Relaxed surfaces of ThPd2 (I4/mmm)

Miller indices refer to the conventional cell with roughly a = 4.2 Å, c = 14.2 Å. A slab's termination, or an adsorbate's site, needn't be the most stable one. Unless it was free, the lattice is the bulk crystal's, which may come from another functional.

A (112) slab (20 Pd and 10 Th atoms), relaxed in r2SCAN:
30
Lattice="5.8737 0 0 0 7.8517 0 0 0 27.7841" pbc="T T F"
Pd 0 0.763 7.932
Th 2.937 0.948 8.068
Pd 1.452 6.232 8.533
Pd 4.422 6.232 8.533
Th 0 3.663 8.946
Pd 2.937 3.805 9.056
Pd 2.937 7.477 10.589
Th 0 7.745 10.633
Pd 1.478 5.103 11.194
Pd 4.396 5.103 11.194
Th 2.937 2.512 11.668
Pd 0 2.776 11.783
Pd 0 6.36 13.274
Th 2.937 6.633 13.407
Pd 1.468 4.007 13.892
Pd 4.405 4.007 13.892
Th 0 1.381 14.377
Pd 2.937 1.654 14.51
Pd 2.937 5.238 16.001
Th 0 5.502 16.116
Pd 1.459 2.911 16.59
Pd 4.415 2.911 16.59
Th 2.937 0.269 17.152
Pd 0 0.537 17.195
Pd 0 4.209 18.729
Th 2.937 4.351 18.838
Pd 1.485 1.782 19.251
Pd 4.389 1.782 19.251
Th 0 7.066 19.716
Pd 2.937 7.251 19.852

A (001) slab (8 Pd and 4 Th atoms), relaxed in r2SCAN:
12
Lattice="4.1533 0 0 0 4.1533 0 0 0 27.3729" pbc="T T F"
Th 0 0 7.856
Pd 2.077 2.077 8.119
Pd 2.077 0 10.021
Pd 0 2.077 10.021
Pd 2.077 2.077 11.977
Th 0 0 12.276
Th 2.077 2.077 15.096
Pd 0 0 15.396
Pd 2.077 0 17.351
Pd 0 2.077 17.351
Pd 0 0 19.254
Th 2.077 2.077 19.517

A (101) slab (32 Pd and 16 Th atoms), relaxed in r2SCAN:
48
Lattice="7.8517 0 0 2.197 8.0109 0 0 0 31.5963" pbc="T T F"
Pd 2.689 7.876 8.171
Pd 3 1.273 8.502
Pd 4.174 5.386 8.509
Th 5.856 0.546 9.258
Th 6.981 4.548 9.268
Pd 8.367 2.097 9.778
Pd 9.433 5.938 9.773
Th 3.216 3.428 10.308
Th 4.339 7.423 10.464
Pd 6.046 2.656 11.249
Pd 7.17 6.642 11.272
Pd 7.285 0.165 11.829
Pd 8.406 4.149 11.794
Pd 1.822 1.67 12.345
Pd 2.905 5.649 12.342
Th 4.684 0.88 13.205
Th 5.78 4.865 13.199
Pd 7.3 2.316 13.788
Pd 8.394 6.303 13.798
Th 2.083 3.739 14.405
Th 3.177 7.741 14.411
Pd 4.958 2.946 15.28
Pd 6.052 6.954 15.272
Pd 6.205 0.451 15.794
Pd 7.301 4.459 15.802
Pd 0.697 1.963 16.317
Pd 1.799 5.966 16.324
Th 3.572 1.17 17.192
Th 4.675 5.18 17.186
Pd 6.206 2.593 17.809
Pd 7.309 6.617 17.799
Th 7.727 0.044 18.397
Th 8.822 4.029 18.392
Pd 3.833 3.239 19.252
Pd 4.947 7.271 19.255
Pd 5.1 0.76 19.802
Pd 6.222 4.744 19.767
Pd 7.461 2.253 20.347
Pd 8.533 6.278 20.324
Th 3.513 5.497 21.132
Th 2.438 1.481 21.288
Pd 5.139 2.813 21.818
Pd 6.271 6.982 21.823
Th 6.526 0.361 22.328
Th 7.65 4.363 22.338
Pd 2.655 3.636 23.094
Pd 3.678 7.534 23.088
Pd 5.163 5.044 23.425

A (213) slab (24 Pd and 12 Th atoms), relaxed in r2SCAN with the first 15 atoms held:
36
Lattice="7.8517 0 0 1.0985 9.2219 0 0 0 26.3741" pbc="T T F"
Pd 7.458 0.982 11.28
Pd 6.204 8.614 11.452
Pd 3.852 7.023 11.625
Pd 5.105 2.198 12.32
Th 7.728 3.756 12.251
Th 2.483 0.64 12.388
Pd 7.458 6.594 13.014
Pd 5.105 5.004 13.187
Pd 2.753 3.413 13.36
Th 6.63 0.146 13.986
Th 2.483 6.251 14.123
Pd 5.105 7.809 14.054
Pd 6.359 2.984 14.749
Pd 4.007 1.393 14.922
Pd 2.753 9.025 15.095
Pd 2.008 8.359 7.994
Pd 6.169 0.187 8.941
Th 0.99 1.748 8.951
Th 4.803 7.959 9.019
Pd 0.737 4.544 9.612
Pd 6.2 3.052 9.803
Pd 3.809 1.438 9.888
Th 0.986 7.35 10.429
Pd 6.168 5.832 10.507
Th 3.624 4.24 10.657
Th 6.609 5.795 15.74
Pd 4.089 4.251 15.815
Th 1.349 2.646 15.866
Pd 6.415 8.579 16.496
Pd 4.022 6.993 16.585
Pd 1.638 5.488 16.791
Th 5.406 2.072 17.401
Pd 2.921 0.559 17.458
Th 1.394 8.293 17.462
Pd 2.917 3.286 18.109
Pd 0.435 1.707 18.374

A (111) slab (64 Pd and 32 Th atoms), relaxed in r2SCAN:
96
Lattice="5.8737 0 0 0 29.7135 0 0 0 27.1356" pbc="T T F"
Pd 1.46 0.181 8.1
Pd 4.413 0.181 8.1
Pd 2.937 9.692 8.348
Pd 0 24.536 8.334
Th 0 9.834 8.43
Th 2.937 24.73 8.436
Th 2.937 12.578 8.899
Pd 0 12.772 8.917
Th 0 27.541 8.875
Pd 2.937 27.644 8.968
Pd 1.455 22.329 9.345
Pd 4.419 22.329 9.345
Pd 1.487 7.48 9.357
Pd 4.386 7.48 9.357
Pd 2.937 1.962 9.7
Th 0 2.127 9.677
Pd 0 16.854 9.654
Th 2.937 17.105 9.726
Th 2.937 4.992 10.194
Th 0 19.894 10.189
Pd 0 5.215 10.253
Pd 2.937 20.062 10.259
Pd 1.482 14.585 10.514
Pd 4.392 14.585 10.514
Pd 1.482 29.381 10.8
Pd 4.392 29.381 10.8
Pd 0 9.079 11.171
Th 2.937 9.325 11.183
Pd 2.937 23.924 11.166
Th 0 24.196 11.161
Th 0 12.099 11.685
Pd 2.937 12.413 11.719
Th 2.937 26.913 11.748
Pd 0 27.204 11.82
Pd 1.464 6.864 12.163
Pd 4.409 6.864 12.163
Pd 1.469 21.719 12.166
Pd 4.405 21.719 12.166
Pd 2.937 16.166 12.396
Pd 0 1.323 12.519
Th 2.937 1.645 12.533
Th 0 16.496 12.461
Th 0 4.374 12.995
Th 2.937 19.237 13.017
Pd 2.937 4.656 13.115
Pd 0 19.503 13.116
Pd 1.467 14.002 13.514
Pd 4.407 14.002 13.514
Pd 1.467 28.827 13.622
Pd 4.407 28.827 13.622
Pd 2.937 8.459 14.021
Pd 0 23.325 14.02
Th 0 8.741 14.141
Th 2.937 23.591 14.118
Th 2.937 11.47 14.602
Pd 0 11.792 14.616
Th 0 26.332 14.675
Pd 2.937 26.663 14.74
Pd 1.464 6.251 14.973
Pd 4.409 6.251 14.973
Pd 1.469 21.11 14.97
Pd 4.405 21.11 14.97
Pd 0 15.624 15.315
Pd 2.937 0.702 15.417
Th 2.937 15.915 15.387
Th 0 1.017 15.45
Th 2.937 3.79 15.952
Pd 0 4.036 15.964
Th 0 18.633 15.975
Pd 2.937 18.905 15.969
Pd 1.482 13.448 16.335
Pd 4.392 13.448 16.335
Pd 1.482 28.244 16.622
Pd 4.392 28.244 16.622
Pd 0 7.9 16.882
Th 2.937 8.123 16.942
Pd 2.937 22.766 16.876
Th 0 22.934 16.946
Pd 2.937 11.153 17.436
Th 2.937 25.724 17.41
Th 0 10.988 17.458
Pd 0 25.975 17.481
Pd 1.487 5.635 17.779
Pd 4.386 5.635 17.779
Pd 1.455 20.5 17.79
Pd 4.419 20.5 17.79
Pd 0 0.344 18.219
Th 2.937 0.537 18.237
Pd 2.937 15.184 18.168
Th 0 15.287 18.261
Th 0 3.281 18.705
Th 2.937 18.098 18.699
Pd 2.937 3.423 18.787
Pd 0 18.293 18.802
Pd 1.46 12.934 19.035
Pd 4.413 12.934 19.035

A (314) slab (36 Pd and 18 Th atoms), relaxed in r2SCAN:
54
Lattice="7.8517 0 0 2.197 12.9489 0 0 0 27.8909" pbc="T T F"
Pd 3.13 11.649 8.025
Th 5.934 11.11 8.969
Pd 8.403 12.543 9.147
Pd 1.915 7.679 9.193
Th 1.006 1.142 9.337
Pd 7.29 6.194 9.283
Th 4.767 7.197 10.129
Pd 7.27 8.842 10.149
Pd 3.83 0.696 10.224
Pd 6.224 2.259 10.339
Pd 0.746 3.825 10.302
Th 2.114 10.278 10.31
Th 3.626 3.354 11.339
Pd 6.143 4.885 11.421
Pd 4.967 9.821 11.39
Pd 7.31 11.412 11.529
Pd 7.494 0.039 11.597
Th 8.883 6.493 11.595
Pd 3.862 5.991 12.629
Th 4.701 12.528 12.598
Pd 6.194 7.605 12.674
Pd 8.568 9.205 12.737
Pd 5.116 1.107 12.762
Th 7.744 2.701 12.838
Th 3.57 8.725 13.75
Pd 2.765 2.196 13.919
Pd 5.105 3.796 13.945
Pd 6.204 10.271 13.945
Pd 7.446 5.397 13.972
Th 8.838 11.817 14.141
Th 2.467 4.892 15.053
Pd 5.095 6.486 15.129
Pd 3.84 11.337 15.154
Pd 6.214 12.937 15.217
Pd 6.349 1.602 15.262
Th 7.707 8.013 15.293
Th 1.327 1.1 16.296
Pd 2.717 7.554 16.294
Pd 5.098 9.13 16.362
Pd 4.068 2.707 16.47
Pd 7.441 10.72 16.5
Th 6.585 4.238 16.552
Pd 1.613 3.768 17.588
Pd 3.987 5.334 17.552
Th 2.442 10.264 17.581
Pd 6.381 6.897 17.667
Pd 5.138 11.699 17.742
Th 5.444 0.396 17.762
Pd 2.921 1.399 18.608
Th 1.354 6.45 18.554
Pd 4.005 7.999 18.744
Pd 2.641 12.863 18.698
Th 6.474 9.431 18.922
Pd 9.278 8.893 19.866

A (323) slab (40 Pd and 20 Th atoms), relaxed in r2SCAN with the first 21 atoms held:
60
Lattice="9.8056 0 0 -0.1299 11.4295 0 0 0 27.0512" pbc="T T F"
Pd 4.838 7.979 11.844
Th 9.577 10.004 11.8
Th 0.099 5.953 11.889
Pd 1.444 1.042 12.293
Pd 6.597 10.263 12.405
Pd 2.075 8.054 12.516
Th 3.419 3.142 12.921
Pd 8.486 1.117 12.965
Th 3.617 10.521 13.009
Pd 4.962 5.61 13.414
Pd 0.44 3.401 13.526
Pd 5.723 1.192 13.637
Th 6.938 7.71 14.042
Th 7.266 3.659 14.13
Pd 2.199 5.685 14.086
Pd 8.48 10.177 14.535
Pd 3.958 7.969 14.646
Pd 9.242 5.76 14.758
Th 0.781 0.849 15.163
Pd 5.717 10.253 15.207
Th 0.979 8.227 15.251
Pd 6.898 5.596 7.974
Pd 2.109 3.519 8.205
Th 9.153 3.699 8.626
Th 8.656 7.718 8.607
Pd 3.985 5.748 8.668
Pd 0.45 10.157 9.041
Pd 5.733 7.967 9.127
Pd 1.123 5.891 9.205
Th 2.48 0.868 9.584
Th 2.816 8.229 9.635
Pd 7.509 10.278 9.688
Pd 9.314 1.155 10.089
Pd 4.107 3.237 10.099
Pd 4.675 10.372 10.263
Th 6.341 1.325 10.75
Th 6.056 5.397 10.651
Pd 1.292 3.407 10.798
Pd 7.608 7.889 11.226
Pd 3.054 5.684 11.324
Pd 8.34 3.449 11.371
Pd 7.653 1.144 15.742
Pd 2.339 3.347 15.663
Pd 2.941 10.335 15.826
Th 4.325 5.478 16.297
Th 4.652 1.372 16.368
Pd 9.389 3.425 16.394
Pd 5.871 7.857 16.785
Pd 6.637 3.564 16.977
Pd 1.354 5.62 17.002
Th 8.142 5.989 17.38
Pd 3.033 7.939 17.373
Th 7.73 10.008 17.413
Pd 9.559 0.988 17.855
Pd 4.791 10.233 17.939
Pd 0.27 8.06 17.997
Th 1.65 3.018 18.339
Pd 6.675 0.998 18.355
Th 1.895 10.496 18.443
Pd 3.798 1.207 19.058
